Relaxed structures from a DFT study of a Si vacancy near the interface of HfO2 on Si(001)

They can include metastable forms and reference structures, such as a clean host or a free molecule. Learned potentials proposed many of the starting structures, and made any amorphous part.

A periodic cell (H4Hf39O90Si103, charge -3, net moment 1 μB), relaxed in r2SCAN:
236
Lattice="10.8885 0 0 0 10.8885 0 -0.3885 -0.5417 31.6355" pbc="T T T"
O 1.264 9.325 0.149
O 1.14 4.141 0.268
Si 7.585 8.378 0.4
Si 0.118 10.481 0.4
Si 5.303 10.699 0.422
Si 2.364 3.081 0.562
Si 5.774 4.982 0.727
Si 10.825 5.192 0.653
Si 2.332 8.214 0.717
Si 7.372 3.176 0.758
Si 1.183 1.316 1.686
Si 9.268 9.488 1.697
Si 6.459 1.328 1.851
Si 9.243 4.036 1.921
Si 3.915 4.124 1.948
Si 6.629 6.8 1.91
Si 3.865 9.511 1.89
Si 1.072 6.746 1.995
Si 7.949 -0.017 3.117
Si 10.652 2.601 3.142
Si 2.487 0.023 3.188
Si 5.207 8.124 3.238
Si 10.551 8.153 3.212
Si 5.143 2.654 3.291
Si 2.516 5.448 3.297
Si 7.986 5.475 3.3
Si 1.103 4.016 4.55
Si 1.083 9.528 4.536
Si 6.59 9.521 4.543
Si 9.281 1.311 4.561
Si 6.556 4.065 4.586
Si 3.797 1.322 4.654
Si 3.836 6.814 4.654
Si 9.303 6.811 4.677
Si 5.206 -0.038 5.938
Si 10.618 -0.028 5.938
Si 7.928 2.686 5.925
Si 2.44 8.172 5.944
Si 2.44 2.696 5.969
Si 5.188 5.421 5.967
Si 10.661 5.401 5.952
Si 7.906 8.166 5.962
Si 1.075 1.34 7.315
Si 6.553 1.338 7.314
Si 3.812 4.06 7.331
Si 9.258 4.061 7.31
Si 1.12 6.771 7.326
Si 6.545 6.8 7.316
Si 3.822 9.51 7.309
Si 9.272 9.506 7.331
Si 2.46 -0.009 8.655
Si 7.91 -0.018 8.686
Si 5.169 2.686 8.685
Si 10.62 2.713 8.672
Si 2.473 5.423 8.71
Si 7.882 5.428 8.672
Si 5.162 8.129 8.675
Si 10.622 8.122 8.678
Si 9.266 1.363 10.037
Si 1.123 9.497 10.014
Si 6.516 9.501 10.037
Si 3.784 1.342 10.066
Si 1.091 4.056 10.072
Si 6.487 4.09 10.059
Si 9.266 6.748 10.051
Si 3.84 6.774 10.089
Si 5.144 -0.028 11.411
Si 10.679 0.007 11.354
Si 7.913 2.771 11.364
Si 10.634 5.417 11.447
Si 7.848 8.084 11.374
Si 2.473 8.152 11.405
Si 2.421 2.685 11.471
Si 5.091 5.371 11.53
Si 9.243 9.527 12.579
Si 6.464 1.471 12.659
Si 9.321 3.997 12.816
Si 6.531 6.719 12.834
Si 1.177 6.764 12.787
Si 3.812 9.484 12.829
Si 1.044 1.359 12.856
Si 3.626 4.057 12.987
Si 7.897 0.077 13.816
Si 10.617 8.195 13.923
Si 2.505 0.028 14.198
Si 5.145 2.712 14.202
Si 7.967 5.368 14.182
Si 5.148 8.057 14.2
Si -0.09 2.874 14.292
Si 2.233 5.392 14.535
Si 6.672 9.555 15.143
Si 9.245 1.352 15.216
Si 9.521 6.713 15.374
Si 1.113 9.425 15.386
Si 6.583 4.024 15.602
Si 3.885 1.324 15.667
Si 3.902 6.695 15.753
Si 0.595 5.816 16.433
Si 8.193 8.337 16.386
Si 10.348 -0.242 16.482
Si 5.56 -0.023 16.727
Si 7.695 2.27 16.731
Si 2.021 7.71 16.723
Si 2.92 3.249 16.975
Si 5.247 5.205 17.191
O 9.215 9.52 17.169
O 6.641 1.104 17.318
O 7.069 7.694 17.337
H 8.389 2.834 17.921
O 4.283 3.976 17.86
O 0.185 5.137 17.878
O -0.217 0.447 17.968
O 5.081 9.884 17.997
H 2.058 8.215 18.119
O 2.506 2.418 18.408
O 5.941 5.797 18.573
Hf 6.082 8.017 19.023
Hf 9.316 10.255 19.245
Hf 1.103 1.387 19.389
O 7.812 9.007 19.423
O 1.768 10.304 19.527
O 4.004 7.881 19.574
O -0.206 2.828 19.741
Hf 10.278 4.859 19.73
Hf 3.771 9.99 19.69
O 8.166 0.912 19.844
O 8.798 6.207 19.786
O 4.396 1.067 19.962
Hf 4.012 3.187 20.04
O 6.067 3.016 20.057
O 10.233 8.772 20.229
O 2.562 4.575 20.449
Hf 6.944 4.99 20.404
O 8.636 3.823 20.506
O 5.568 9.738 20.637
Hf 6.336 0.949 20.745
O 6.673 7.13 20.741
O 10.562 0.39 20.755
O 4.907 5.089 21.003
O 2.125 1.954 21.06
Hf 3.428 6.612 21.108
Hf 8.534 7.865 21.137
Hf 9.314 2.066 21.285
O 0.386 5.258 21.423
Hf 0.931 9.587 21.444
O 1.588 7.642 21.548
O 3.014 10.089 21.637
O 7.707 9.914 21.895
O 7.442 1.981 22.141
O 4.083 2.921 22.181
Hf 1.739 3.793 22.212
O 4.518 7.664 22.303
O 9.195 6.327 22.407
O -0.157 2.82 22.537
O 6.982 4.936 22.46
O 5.356 0.536 22.628
Hf 3.312 0.926 22.671
Hf 5.794 9.118 22.723
O 10.206 8.694 22.76
O 3.098 5.433 22.904
Hf 0.221 6.727 22.932
Hf 5.089 4.513 23.158
O 1.064 -0.31 23.284
O 7.488 7.967 23.251
O 9.262 0.78 23.452
O 2.109 2.244 23.65
Hf 8.699 9.751 23.699
Hf 6.902 1.492 24.043
O 0.913 5.03 24.01
Hf 7.891 6.011 23.992
Hf 0.276 1.472 24.061
O 6.08 3.237 24.323
O 1.694 7.717 24.311
O 3.37 -0.233 24.44
O 6.733 10.364 24.416
O 5.782 5.983 24.489
O 5.031 8.594 24.73
O 9.998 6.653 24.812
Hf 2.676 5.98 24.912
O 3.725 4.222 25.073
O 8.595 4.417 25.208
Hf 1.72 9.583 25.213
O 0.302 2.858 25.518
O 5.195 1.36 25.583
Hf 10.568 4.802 25.74
O 8.901 9.607 25.698
O 0.808 0.413 25.787
O 8.036 1.502 25.786
O 7.709 7.033 25.836
Hf 4.842 10.29 25.849
Hf 5.731 7.256 26.067
Hf 4.407 2.98 26.409
O 1.469 5.652 26.517
O 3.713 6.831 26.455
Hf 9.477 7.77 26.545
O 0.405 8.718 26.686
O 3.112 9.505 26.746
Hf 7.843 3.275 26.841
O 5.977 4.153 26.893
O 6.271 9.193 27.038
Hf 8.05 -0.153 27.308
Hf 0.521 1.822 27.341
O 2.547 2.683 27.348
O 9.824 3.379 27.341
O 9.953 5.988 27.491
O 9.868 0.487 27.846
O 4.551 0.324 27.922
O 7.156 1.688 28.045
Hf 2.4 6.671 28.092
O 6.156 6.714 28.095
O 8.965 8.886 28.201
O 1.478 0.22 28.545
O 3.724 5.27 28.64
O 7.87 4.321 28.729
Hf -0.029 9.717 28.694
O 4.772 2.933 28.789
Hf 3.164 9.938 28.772
Hf 5.897 4.873 28.884
Hf 10.142 4.627 29.008
O 1.672 8.461 28.968
O 0.571 2.975 29.08
O 6.968 -0.477 29.19
Hf 2.543 3.617 29.165
O 1.256 5.37 29.163
O 4.367 8.389 29.184
Hf 6.353 8.457 29.176
Hf 5.686 1.15 29.287
O 7.454 7.349 30.504
O 10.216 10.257 30.499
O 4.41 -0.067 30.601
O 2.763 2.451 30.767
O 5.36 4.867 30.791
H 7.176 2.293 30.9
O 9.784 5.13 30.886
H 2.6 6.987 31.2
O 6.028 9.003 31.56

A periodic cell (H4Hf39O90Si103, charge -2), relaxed in r2SCAN:
236
Lattice="10.8885 0 0 0 10.8885 0 -0.3885 -0.5417 31.6355" pbc="T T T"
O 1.262 9.322 0.156
O 1.128 4.131 0.28
Si 7.586 8.383 0.399
Si 0.115 10.478 0.392
Si 5.31 10.711 0.422
Si 2.359 3.077 0.553
Si 10.815 5.188 0.645
Si 5.771 4.98 0.721
Si 2.331 8.209 0.708
Si 7.374 3.173 0.754
Si 1.179 1.311 1.687
Si 9.268 9.487 1.703
Si 6.462 1.333 1.862
Si 9.238 4.033 1.926
Si 3.91 4.118 1.947
Si 6.627 6.797 1.909
Si 3.865 9.506 1.883
Si 1.069 6.742 1.988
Si 7.94 -0.025 3.136
Si 2.482 0.01 3.195
Si 10.653 2.601 3.155
Si 5.207 8.123 3.248
Si 10.555 8.15 3.223
Si 5.143 2.657 3.306
Si 2.504 5.439 3.305
Si 7.977 5.465 3.313
Si 1.083 9.52 4.549
Si 9.277 1.306 4.568
Si 1.097 4.012 4.565
Si 6.551 4.06 4.604
Si 6.585 9.511 4.562
Si 3.795 1.313 4.658
Si 3.829 6.807 4.653
Si 9.3 6.803 4.682
Si 7.92 2.683 5.949
Si 5.202 -0.051 5.964
Si 10.619 -0.039 5.956
Si 2.437 2.691 5.985
Si 5.18 5.408 5.986
Si 10.653 5.391 5.979
Si 2.433 8.164 5.965
Si 7.897 8.155 5.985
Si 1.073 1.337 7.33
Si 6.549 1.326 7.337
Si 9.245 4.053 7.343
Si 1.116 6.759 7.35
Si 6.53 6.787 7.337
Si 3.815 9.499 7.337
Si 9.27 9.493 7.348
Si 3.81 4.046 7.357
Si 2.447 -0.017 8.679
Si 7.905 -0.038 8.711
Si 5.169 2.672 8.72
Si 10.626 2.71 8.7
Si 2.469 5.407 8.743
Si 7.853 5.412 8.71
Si 5.149 8.109 8.711
Si 10.615 8.109 8.705
Si 9.268 1.351 10.048
Si 1.124 9.48 10.03
Si 3.781 1.323 10.093
Si 1.086 4.053 10.109
Si 6.464 4.075 10.114
Si 9.256 6.724 10.068
Si 3.818 6.761 10.134
Si 6.512 9.477 10.06
Si 5.135 -0.065 11.435
Si 10.665 -0.023 11.362
Si 7.933 2.758 11.387
Si 2.412 8.108 11.442
Si 7.843 8.061 11.399
Si 2.424 2.673 11.502
Si 10.656 5.449 11.477
Si 5.045 5.345 11.602
Si 9.248 9.494 12.602
Si 6.497 1.422 12.652
Si 1.056 1.312 12.846
Si 9.357 3.995 12.824
Si 3.806 9.418 12.838
Si 1.24 6.665 12.874
Si 6.533 6.679 12.857
Si 3.603 3.985 13.098
Si 7.904 0.034 13.832
Si 10.659 8.152 13.894
Si 2.506 -0.02 14.191
Si 5.216 2.665 14.197
Si 7.986 5.335 14.197
Si 5.12 7.973 14.226
Si -0.053 2.827 14.282
Si 2.335 4.75 15.123
Si 6.676 9.483 15.144
Si 9.252 1.334 15.224
Si 9.539 6.706 15.352
Si 1.106 9.407 15.385
Si 3.979 1.225 15.618
Si 6.605 3.999 15.624
Si 3.892 6.591 15.805
Si 8.202 8.29 16.401
Si 10.34 -0.269 16.48
Si 0.567 5.849 16.49
Si 5.617 -0.083 16.736
Si 7.717 2.248 16.748
Si 2.031 7.71 16.71
Si 3.108 3.084 16.832
Si 5.26 5.192 17.211
O 9.211 9.491 17.169
O 6.676 1.061 17.323
O 7.094 7.627 17.358
O 4.267 3.919 17.817
H 8.412 2.801 17.941
O 0.164 5.187 17.941
O 10.641 0.437 17.962
O 5.109 9.839 17.997
O 2.305 2.465 18.149
H 2.068 8.202 18.111
O 5.929 5.747 18.615
Hf 6.074 8.001 19.016
Hf 9.298 10.257 19.242
Hf 1.085 1.42 19.333
O 7.789 9.009 19.416
O 1.766 10.338 19.498
O 3.997 7.889 19.575
O -0.231 2.838 19.741
Hf 3.764 10.005 19.668
O 8.148 0.914 19.849
Hf 10.248 4.87 19.761
O 8.757 6.207 19.799
O 4.388 1.096 19.863
O 6.061 3.03 20.066
Hf 4.019 3.219 20.083
O 10.215 8.779 20.23
O 2.562 4.608 20.429
Hf 6.942 4.998 20.429
O 8.619 3.822 20.536
O 5.549 9.768 20.639
O 10.562 0.403 20.731
Hf 6.315 0.963 20.73
O 6.647 7.149 20.76
O 2.158 2.013 20.98
O 4.898 5.091 21.029
Hf 3.411 6.634 21.108
Hf 8.51 7.882 21.142
Hf 9.301 2.058 21.29
O 0.383 5.28 21.43
Hf 0.92 9.612 21.422
O 1.58 7.664 21.545
O 3.003 10.114 21.607
O 7.703 9.907 21.885
O 7.419 1.979 22.142
O 4.092 2.919 22.184
Hf 1.723 3.815 22.194
O 4.495 7.684 22.311
O 9.187 6.346 22.406
O -0.161 2.833 22.521
O 6.973 4.94 22.483
O 5.33 0.543 22.617
Hf 3.29 0.922 22.676
Hf 5.784 9.128 22.714
O 10.208 8.721 22.769
O 3.082 5.441 22.899
Hf 0.212 6.754 22.933
Hf 5.075 4.527 23.172
O 1.081 -0.276 23.256
O 7.479 7.98 23.26
O 9.267 0.789 23.423
O 2.093 2.266 23.619
Hf 8.689 9.765 23.696
Hf 0.267 1.489 24.047
Hf 6.874 1.506 24.039
O 0.899 5.048 24.007
Hf 7.884 6.027 23.994
O 1.682 7.732 24.311
O 3.36 -0.225 24.438
O 6.059 3.251 24.353
O 6.72 10.377 24.406
O 5.767 5.997 24.491
O 5.022 8.603 24.73
O 9.986 6.669 24.812
Hf 2.661 5.991 24.906
O 3.708 4.234 25.065
O 8.587 4.427 25.201
Hf 1.711 9.595 25.209
O 0.299 2.87 25.51
O 5.179 1.362 25.575
Hf 10.558 4.811 25.731
O 8.892 9.616 25.695
O 0.792 0.42 25.772
O 8.028 1.512 25.77
O 7.696 7.036 25.845
Hf 4.837 10.295 25.847
Hf 5.716 7.264 26.067
Hf 4.404 2.993 26.393
O 1.456 5.655 26.512
O 3.698 6.838 26.456
Hf 9.463 7.777 26.543
O 0.395 8.729 26.692
O 3.103 9.509 26.742
Hf 7.831 3.286 26.826
O 5.965 4.17 26.892
O 6.269 9.207 27.035
Hf 8.043 -0.14 27.298
Hf 0.513 1.83 27.331
O 2.542 2.691 27.336
O 9.811 3.382 27.333
O 9.945 5.994 27.488
O 9.861 0.493 27.84
O 4.541 0.332 27.917
O 7.142 1.7 28.028
Hf 2.375 6.668 28.083
O 6.143 6.726 28.096
O 8.949 8.893 28.201
O 1.47 0.226 28.538
O 3.71 5.282 28.644
O 7.859 4.329 28.724
Hf -0.036 9.723 28.679
O 4.761 2.945 28.785
Hf 3.157 9.94 28.76
Hf 5.887 4.883 28.877
Hf 10.126 4.627 28.997
O 1.673 8.463 28.968
O 0.562 2.978 29.072
O 6.967 -0.459 29.188
Hf 2.536 3.62 29.152
O 1.241 5.369 29.162
O 4.39 8.43 29.209
Hf 6.369 8.472 29.163
Hf 5.675 1.16 29.273
O 7.455 7.358 30.507
O 10.211 10.252 30.497
O 4.418 -0.036 30.62
O 2.755 2.456 30.762
O 5.353 4.866 30.791
H 7.191 2.287 30.904
O 9.769 5.122 30.885
H 2.599 6.98 31.194
O 6.041 9.019 31.585

A periodic cell (H4Hf39O90Si103, charge -2), relaxed in r2SCAN:
236
Lattice="10.8885 0 0 0 10.8885 0 -0.3885 -0.5417 31.6355" pbc="T T T"
O 1.281 9.331 0.153
O 1.139 4.142 0.282
Si 7.6 8.395 0.398
Si 0.126 10.48 0.384
Si 5.33 10.726 0.423
Si 2.367 3.084 0.552
Si 10.823 5.197 0.64
Si 7.387 3.185 0.75
Si 5.782 4.99 0.713
Si 2.349 8.217 0.705
Si 1.187 1.318 1.68
Si 9.284 9.495 1.702
Si 6.478 1.347 1.864
Si 9.248 4.043 1.924
Si 3.923 4.127 1.94
Si 6.639 6.807 1.903
Si 3.881 9.519 1.879
Si 1.082 6.751 1.981
Si 7.956 -0.012 3.132
Si 10.664 2.61 3.15
Si 2.494 0.021 3.189
Si 5.221 8.135 3.242
Si 10.571 8.16 3.218
Si 5.155 2.671 3.303
Si 2.519 5.449 3.298
Si 7.988 5.478 3.308
Si 1.096 9.532 4.543
Si 9.291 1.318 4.564
Si 1.112 4.021 4.557
Si 6.563 4.075 4.6
Si 3.844 6.82 4.647
Si 6.599 9.524 4.554
Si 3.805 1.327 4.651
Si 9.313 6.815 4.675
Si 7.931 2.697 5.942
Si 5.215 -0.035 5.953
Si 10.632 -0.027 5.95
Si 2.446 2.701 5.982
Si 5.196 5.425 5.983
Si 10.669 5.403 5.967
Si 2.448 8.178 5.957
Si 7.914 8.172 5.977
Si 1.083 1.344 7.33
Si 6.559 1.342 7.329
Si 3.818 4.064 7.345
Si 9.264 4.067 7.328
Si 1.126 6.776 7.34
Si 6.551 6.806 7.332
Si 3.828 9.515 7.325
Si 9.281 9.511 7.345
Si 2.462 -0.008 8.677
Si 7.915 -0.018 8.707
Si 5.176 2.692 8.706
Si 10.628 2.718 8.693
Si 2.476 5.424 8.731
Si 7.884 5.429 8.695
Si 5.168 8.136 8.697
Si 10.63 8.127 8.7
Si 1.129 9.498 10.035
Si 3.789 1.344 10.082
Si 9.273 1.366 10.054
Si 1.098 4.058 10.091
Si 6.49 4.093 10.08
Si 3.844 6.777 10.106
Si 9.273 6.75 10.068
Si 6.523 9.503 10.057
Si 5.147 -0.028 11.428
Si 10.684 0.009 11.372
Si 7.919 2.774 11.381
Si 7.853 8.085 11.394
Si 2.475 8.151 11.425
Si 2.427 2.687 11.49
Si 10.64 5.42 11.466
Si 5.091 5.373 11.551
Si 9.248 9.529 12.595
Si 6.468 1.473 12.671
Si 9.325 4 12.831
Si 1.185 6.759 12.809
Si 3.814 9.484 12.843
Si 1.048 1.361 12.872
Si 6.533 6.72 12.851
Si 3.628 4.058 13.008
Si 7.9 0.079 13.826
Si 10.623 8.195 13.934
Si 2.507 0.027 14.21
Si 5.151 2.713 14.213
Si 7.968 5.367 14.194
Si 5.147 8.058 14.213
Si -0.086 2.877 14.305
Si 2.236 5.376 14.569
Si 6.675 9.556 15.148
Si 9.245 1.356 15.225
Si 9.52 6.716 15.38
Si 1.116 9.425 15.396
Si 6.586 4.025 15.612
Si 3.892 1.321 15.671
Si 3.902 6.697 15.764
Si 0.588 5.824 16.441
Si 8.19 8.337 16.393
Si 10.347 -0.243 16.486
Si 5.562 -0.024 16.732
Si 7.697 2.271 16.744
Si 2.021 7.712 16.735
Si 2.927 3.245 16.965
Si 5.246 5.207 17.194
O 9.215 9.519 17.167
O 6.641 1.104 17.322
O 7.061 7.691 17.333
H 8.392 2.835 17.932
O 4.279 3.977 17.854
O 0.188 5.126 17.874
O 10.666 0.449 17.967
O 5.076 9.881 17.992
H 2.05 8.215 18.131
O 2.493 2.424 18.392
O 5.938 5.796 18.574
Hf 6.077 8.016 19.025
Hf 9.313 10.254 19.245
Hf 1.1 1.388 19.385
O 7.809 9.005 19.416
O 1.762 10.302 19.519
O 3.998 7.878 19.566
O -0.212 2.824 19.739
Hf 10.271 4.854 19.727
Hf 3.762 9.986 19.685
O 8.162 0.911 19.839
O 8.792 6.204 19.774
O 4.389 1.063 19.952
O 6.062 3.013 20.044
Hf 4.008 3.185 20.037
O 10.232 8.767 20.218
O 2.556 4.571 20.443
Hf 6.94 4.986 20.4
O 8.631 3.821 20.504
O 5.563 9.733 20.628
Hf 6.331 0.947 20.735
O 6.67 7.129 20.741
O 10.559 0.387 20.752
O 4.902 5.082 20.997
O 2.125 1.953 21.053
Hf 3.421 6.606 21.098
Hf 8.534 7.861 21.127
Hf 9.308 2.062 21.283
O 0.379 5.254 21.416
Hf 0.924 9.581 21.436
O 1.582 7.636 21.542
O 3.006 10.087 21.631
O 7.702 9.91 21.885
O 7.431 1.981 22.13
O 4.086 2.912 22.175
Hf 1.731 3.789 22.204
O 4.51 7.659 22.293
O 9.187 6.319 22.395
O -0.161 2.816 22.532
O 6.975 4.93 22.454
O 5.353 0.527 22.62
Hf 3.311 0.923 22.662
O 10.195 8.686 22.745
Hf 5.79 9.109 22.709
O 3.093 5.427 22.894
Hf 0.213 6.722 22.922
Hf 5.084 4.505 23.15
O 7.483 7.964 23.247
O 1.05 -0.326 23.284
O 9.253 0.78 23.438
O 2.103 2.234 23.642
Hf 8.694 9.748 23.687
Hf 6.894 1.489 24.029
O 0.906 5.024 23.998
Hf 7.882 6.009 23.979
Hf 0.271 1.463 24.051
O 6.084 3.239 24.326
O 1.683 7.71 24.306
O 3.361 -0.242 24.433
O 6.728 10.36 24.414
O 5.769 5.98 24.478
O 5.023 8.586 24.717
O 9.989 6.648 24.802
Hf 2.668 5.972 24.895
O 3.715 4.212 25.057
O 8.587 4.412 25.192
Hf 1.716 9.578 25.198
O 0.293 2.849 25.51
O 5.184 1.357 25.56
Hf 10.556 4.791 25.722
O 8.906 9.602 25.686
O 0.802 0.404 25.783
O 8.032 1.499 25.773
O 7.697 7.023 25.832
Hf 4.846 10.286 25.828
Hf 5.718 7.249 26.053
Hf 4.396 2.973 26.392
O 3.699 6.82 26.448
O 1.456 5.631 26.499
Hf 9.464 7.762 26.532
O 0.402 8.704 26.693
O 3.117 9.488 26.735
Hf 7.827 3.277 26.817
O 5.957 4.155 26.883
O 6.274 9.195 27.023
Hf 8.045 -0.146 27.285
Hf 0.511 1.815 27.331
O 2.536 2.679 27.336
O 9.806 3.368 27.329
O 9.946 5.978 27.478
O 9.864 0.475 27.838
O 4.543 0.331 27.902
O 7.148 1.696 28.025
Hf 2.359 6.651 28.064
O 6.14 6.717 28.087
O 8.948 8.874 28.193
O 1.473 0.209 28.539
O 3.701 5.278 28.641
O 7.855 4.326 28.716
Hf -0.032 9.705 28.67
Hf 3.164 9.925 28.739
O 4.757 2.939 28.784
Hf 5.88 4.875 28.864
Hf 10.118 4.615 28.99
O 1.685 8.446 28.962
O 0.556 2.967 29.073
Hf 2.53 3.614 29.148
Hf 6.393 8.466 29.145
O 6.974 -0.463 29.175
O 1.232 5.359 29.154
O 4.42 8.452 29.229
Hf 5.675 1.153 29.261
O 7.471 7.367 30.509
O 10.214 10.239 30.49
O 4.442 -0.015 30.629
O 2.758 2.457 30.762
O 5.361 4.873 30.784
H 7.207 2.295 30.904
O 9.772 5.121 30.88
H 2.618 6.986 31.193
O 6.065 9.037 31.601

A periodic cell (H4Hf39O90Si103, charge -1, net moment 1 μB), relaxed in r2SCAN:
236
Lattice="10.8885 0 0 0 10.8885 0 -0.3885 -0.5417 31.6355" pbc="T T T"
O 1.205 4.254 0.161
O 1.247 9.356 0.158
Si 7.575 8.389 0.354
Si 0.059 10.468 0.388
Si 5.318 10.746 0.439
Si 2.308 3.054 0.554
Si 10.798 5.201 0.616
Si 7.362 3.178 0.728
Si 5.735 4.985 0.711
Si 2.309 8.221 0.675
Si 1.119 1.307 1.681
Si 9.247 9.455 1.703
Si 6.483 1.334 1.871
Si 9.248 4.002 1.899
Si 3.894 4.077 1.926
Si 6.629 6.789 1.882
Si 3.863 9.496 1.853
Si 1.061 6.738 1.962
Si 7.936 -0.051 3.132
Si 2.465 -0.009 3.158
Si 10.623 2.574 3.163
Si 5.197 8.101 3.218
Si 10.544 8.122 3.209
Si 5.136 2.632 3.293
Si 2.489 5.409 3.27
Si 7.98 5.444 3.276
Si 1.095 3.98 4.544
Si 1.079 9.49 4.518
Si 6.577 9.475 4.54
Si 3.787 1.273 4.627
Si 9.269 1.261 4.568
Si 6.553 4.032 4.571
Si 3.829 6.767 4.616
Si 9.299 6.761 4.66
Si 5.193 -0.095 5.934
Si 10.617 -0.09 5.937
Si 7.904 2.64 5.922
Si 2.428 8.119 5.923
Si 2.43 2.641 5.955
Si 10.65 5.345 5.954
Si 5.176 5.365 5.95
Si 7.893 8.11 5.956
Si 1.072 1.278 7.304
Si 6.545 1.273 7.307
Si 3.812 3.988 7.315
Si 9.252 3.992 7.305
Si 1.116 6.712 7.315
Si 6.536 6.726 7.301
Si 3.813 9.44 7.294
Si 9.269 9.438 7.324
Si 2.451 -0.08 8.641
Si 7.901 -0.098 8.682
Si 5.173 2.619 8.684
Si 10.605 2.629 8.668
Si 2.454 5.331 8.692
Si 7.872 5.348 8.666
Si 5.148 8.044 8.656
Si 10.618 8.051 8.679
Si 3.785 1.26 10.042
Si 9.265 1.27 10.041
Si 9.257 6.663 10.038
Si 1.12 9.43 10.002
Si 6.513 9.396 10.007
Si 1.071 3.966 10.059
Si 6.516 3.992 10.063
Si 3.837 6.661 10.054
Si 2.466 8.042 11.347
Si 5.142 -0.141 11.359
Si 10.668 -0.09 11.368
Si 2.41 2.591 11.44
Si 7.932 2.665 11.396
Si 10.59 5.303 11.438
Si 7.846 7.997 11.365
Si 5.113 5.275 11.497
Si 6.475 1.305 12.629
Si 9.235 9.421 12.598
Si 1.105 6.709 12.71
Si 3.831 9.338 12.745
Si 6.556 6.606 12.814
Si 1.067 1.249 12.852
Si 9.334 3.89 12.885
Si 3.652 3.955 12.908
Si 7.923 -0.024 13.859
Si 10.542 8.047 13.958
Si 2.469 -0.212 14.101
Si 5.113 2.514 14.113
Si 5.207 7.998 14.139
Si 7.911 5.238 14.226
Si 2.299 5.428 14.3
Si -0.035 2.72 14.369
Si 6.737 9.408 15.189
Si 9.234 1.263 15.296
Si 1.04 9.311 15.38
Si 3.925 0.968 15.509
Si 6.438 3.847 15.546
Si 9.502 6.538 15.458
Si 3.861 6.718 15.591
Si 0.75 5.642 16.238
O 3.242 3.872 16.26
Si 8.201 8.187 16.521
Si 10.318 10.529 16.546
Si 2.476 2.477 16.644
Si 7.637 2.219 16.744
Si 2.003 7.627 16.673
Si 5.623 -0.169 16.755
Si 4.575 4.733 16.763
O 6.62 1.023 17.322
O 9.193 9.406 17.292
O 0.804 4.686 17.571
O 7.105 7.621 17.582
H 8.294 2.815 17.938
O -0.152 0.293 18.022
H 2.102 8.019 18.105
O 5.192 9.804 18.071
O 2.656 2.32 18.33
O 4.625 4.459 18.356
O 9.98 6.209 19.026
Hf 6.216 8.078 19.271
Hf 1.241 1.28 19.389
Hf 9.443 10.221 19.381
Hf 0.217 4.685 19.522
O -0.145 2.7 19.571
O 4.18 7.841 19.608
O 1.922 10.241 19.559
O 8.008 8.859 19.805
Hf 3.902 9.994 19.765
Hf 4.029 3.249 19.94
O 8.2 0.789 20.014
O 4.447 1.036 20.01
O 6.083 2.855 20.025
O 7.141 6.431 20.08
O 10.476 8.725 20.229
O 2.365 4.52 20.3
Hf 9.073 7.183 20.382
O 8.942 4.077 20.472
O -0.222 0.374 20.74
O 5.765 9.733 20.687
Hf 6.994 4.477 20.777
Hf 6.352 0.954 20.922
O 4.905 5.027 20.951
O 2.15 1.939 21.054
Hf 9.426 2.183 21.202
Hf 3.582 6.596 21.166
O 0.441 5.351 21.485
Hf 1.122 9.594 21.5
O 1.763 7.651 21.596
O 3.219 10.036 21.724
O 7.523 2.374 22.034
O 4.019 3.031 22.225
O 4.851 7.62 22.181
Hf 1.798 3.867 22.307
O 9.162 6.55 22.277
O 7.351 -0.287 22.525
O -0.099 2.903 22.481
O 6.918 4.934 22.684
O 5.268 0.685 22.777
Hf 3.242 0.998 22.772
O 10.514 8.835 22.831
O 3.138 5.495 22.941
Hf 0.264 6.794 22.933
Hf 5.655 9.269 22.895
O 1.202 -0.062 23.178
O 9.357 0.845 23.313
O 7.406 8.248 23.288
Hf 5.059 4.402 23.504
Hf 8.865 9.692 23.503
O 2.091 2.385 23.722
Hf 7.256 1.484 23.969
O 0.894 5.117 24.036
Hf 7.813 6.261 23.971
Hf 0.255 1.587 24.094
O 1.708 7.8 24.327
O 3.297 -0.248 24.472
O 6.228 3.092 24.513
O 5.698 6.107 24.526
O 9.908 6.781 24.718
O 5.048 8.825 24.782
Hf 2.613 6.07 24.968
O 8.49 4.631 25.127
O 3.706 4.346 25.151
O 6.55 0.096 25.27
Hf 1.648 9.659 25.274
O 0.257 2.984 25.548
O 8.874 9.679 25.458
O 8.39 1.761 25.623
Hf 10.438 4.89 25.735
O 0.695 0.495 25.777
O 4.356 1.658 25.792
O 7.594 7.188 25.819
Hf 4.671 -0.292 25.991
Hf 5.618 7.403 26.147
O 1.339 5.769 26.522
O 3.603 6.942 26.514
Hf 9.39 7.866 26.492
Hf 7.618 3.382 26.627
O 0.304 8.799 26.691
Hf 4.061 3.212 26.776
O 2.961 9.593 26.823
O 5.801 4.336 26.904
Hf 7.833 -0.077 27.041
O 6.119 9.25 27.128
O 9.614 3.527 27.258
Hf 0.259 1.918 27.372
O 9.784 6.094 27.43
O 2.205 2.871 27.608
O 6.897 1.712 27.688
O 9.67 0.549 27.786
O 4.402 0.369 28.049
Hf 2.207 6.727 28.128
O 6.004 6.824 28.141
O 8.793 8.983 28.057
O 1.279 0.312 28.553
Hf -0.221 9.821 28.647
O 7.704 4.375 28.72
O 3.458 5.234 28.667
O 4.796 3.012 28.85
Hf 2.988 10.008 28.839
Hf 5.766 4.961 28.897
Hf 9.787 4.731 28.978
O 1.519 8.53 28.983
O 6.942 -0.338 29.147
O 0.157 3.065 29.164
O 0.953 5.517 29.192
Hf 6.267 8.599 29.186
Hf 5.652 1.218 29.273
O 4.275 8.547 29.294
Hf 2.077 3.762 29.391
O 7.436 7.415 30.449
O 10.092 10.226 30.509
O 4.431 0.063 30.689
O 2.614 2.357 30.728
O 5.24 4.957 30.817
H 7.186 2.271 30.883
O 9.629 5.141 30.928
H 2.548 6.993 31.142
O 6.041 9.052 31.574
